Relaxed crystal structures

LaSbTe (P4/nmm), relaxed in r2SCAN+D4:
{"group": "P4/nmm", "origin": 2, "cell": {"a": 4.401, "c": 9.659}, "sites": [["Sb", "2a", 0.75, 0.25, 0], ["La", "2c", 0.25, 0.25, 0.2774], ["Te", "2c", 0.25, 0.25, 0.6274]]}

LaBiSb (Cmcm), relaxed in r2SCAN+D4:
{"group": "Cmcm", "cell": {"a": 4.646, "b": 37.82, "c": 4.537}, "sites": [["La", "4c", 0, 0.1204, 0.25], ["Sb", "4c", 0, 0.2064, 0.25], ["La", "4c", 0, 0.2925, 0.25], ["Sb", "4c", 0, 0.378, 0.25], ["Bi", "4c", 0, 0.9669, 0.25], ["Bi", "4c", 0, 0.5511, 0.25]]}

LaHgSb (Cmcm), relaxed in r2SCAN+D4:
{"group": "Cmcm", "cell": {"a": 4.62, "b": 35.253, "c": 4.586}, "sites": [["La", "4c", 0, 0.11, 0.25], ["Sb", "4c", 0, 0.2027, 0.25], ["La", "4c", 0, 0.2956, 0.25], ["Sb", "4c", 0, 0.3867, 0.25], ["Hg", "4c", 0, 0.9668, 0.25], ["Hg", "4c", 0, 0.5352, 0.25]]}

LaSb (Fm-3m), relaxed in r2SCAN+D4:
{"group": "Fm-3m", "cell": {"a": 6.542}, "sites": [["La", "4a", 0, 0, 0], ["Sb", "4b", 0.5, 0.5, 0.5]]}

PtBiSb (P3m1), relaxed in r2SCAN+D4:
{"group": "P3m1", "cell": {"a": 4.071, "c": 5.312}, "sites": [["Pt", "1a", 0, 0, 0], ["Bi", "1b", "1/3", "2/3", 0.2836], ["Sb", "1c", "2/3", "1/3", 0.7681]]}

Pt5Bi2Sb4 (P-3m1), relaxed in r2SCAN+D4:
{"group": "P-3m1", "cell": {"a": 4.121, "c": 16.725}, "sites": [["Pt", "1a", 0, 0, 0], ["Pt", "2c", 0, 0, 0.1658], ["Pt", "2c", 0, 0, 0.3325], ["Sb", "2d", "1/3", "2/3", 0.0835], ["Sb", "2d", "1/3", "2/3", 0.7471], ["Bi", "2d", "1/3", "2/3", 0.4201]]}

Ir3Pt2Bi2Sb4 (P-3m1), relaxed in r2SCAN+D4:
{"group": "P-3m1", "cell": {"a": 4.034, "c": 16.874}, "sites": [["Ir", "1a", 0, 0, 0], ["Ir", "2c", 0, 0, 0.1633], ["Pt", "2c", 0, 0, 0.3292], ["Sb", "2d", "1/3", "2/3", 0.0819], ["Sb", "2d", "1/3", "2/3", 0.7569], ["Bi", "2d", "1/3", "2/3", 0.4198]]}

Pt2Cu3Bi2Sb4 (P-3m1), relaxed in r2SCAN+D4:
{"group": "P-3m1", "cell": {"a": 4.161, "c": 15.836}, "sites": [["Cu", "1a", 0, 0, 0], ["Cu", "2c", 0, 0, 0.1573], ["Pt", "2c", 0, 0, 0.3237], ["Sb", "2d", "1/3", "2/3", 0.078], ["Sb", "2d", "1/3", "2/3", 0.7521], ["Bi", "2d", "1/3", "2/3", 0.4156]]}

CuBi2Sb2 (R-3m), relaxed in r2SCAN+D4:
{"group": "R-3m", "cell": {"a": 4.235, "c": 26.806}, "sites": [["Cu", "3a", 0, 0, 0], ["Sb", "6c", 0, 0, 0.3748], ["Bi", "6c", 0, 0, 0.1316]]}

Rh2Pt3Bi2Sb4 (P-3m1), relaxed in r2SCAN+D3:
{"group": "P-3m1", "cell": {"a": 4.049, "c": 16.754}, "sites": [["Pt", "1a", 0, 0, 0], ["Pt", "2c", 0, 0, 0.1663], ["Rh", "2c", 0, 0, 0.3296], ["Sb", "2d", "1/3", "2/3", 0.0851], ["Sb", "2d", "1/3", "2/3", 0.7427], ["Bi", "2d", "1/3", "2/3", 0.4216]]}

Au5Bi2Sb4 (P-3m1), relaxed in r2SCAN+D4:
{"group": "P-3m1", "cell": {"a": 4.357, "c": 16.477}, "sites": [["Au", "1a", 0, 0, 0], ["Au", "2c", 0, 0, 0.1714], ["Au", "2c", 0, 0, 0.3445], ["Sb", "2d", "1/3", "2/3", 0.0848], ["Sb", "2d", "1/3", "2/3", 0.7391], ["Bi", "2d", "1/3", "2/3", 0.4286]]}

Au5Bi2Sb4 (P-3m1), relaxed in LDA:
{"group": "P-3m1", "cell": {"a": 4.316, "c": 16.18}, "sites": [["Au", "1a", 0, 0, 0], ["Au", "2c", 0, 0, 0.1713], ["Au", "2c", 0, 0, 0.3443], ["Sb", "2d", "1/3", "2/3", 0.0853], ["Sb", "2d", "1/3", "2/3", 0.7394], ["Bi", "2d", "1/3", "2/3", 0.4292]]}

Au4Bi2Sb3 (P63/mmc), relaxed in r2SCAN+D4:
{"group": "P6_3/mmc", "cell": {"a": 4.343, "c": 27.371}, "sites": [["Au", "4e", 0, 0, 0.1982], ["Au", "4e", 0, 0, 0.0938], ["Sb", "2c", "1/3", "2/3", 0.25], ["Sb", "4f", "1/3", "2/3", 0.6451], ["Bi", "4f", "1/3", "2/3", 0.0423]]}

Au5Bi2Sb4 (C2/c), relaxed in r2SCAN+D4:
{"group": "C2/c", "cell": {"a": 7.54, "b": 13.204, "c": 11.087, "beta": 89.89}, "sites": [["Au", "4a", 0, 0, 0], ["Au", "4e", 0, -0.0101, 0.25], ["Au", "4e", 0, 0.3109, 0.25], ["Au", "8f", 0.0016, 0.3257, 0.9896], ["Bi", "8f", 0.3541, 0.0021, 0.3674], ["Sb", "8f", 0.8246, 0.1577, 0.3798], ["Sb", "8f", 0.3275, 0.3318, 0.3824]]}
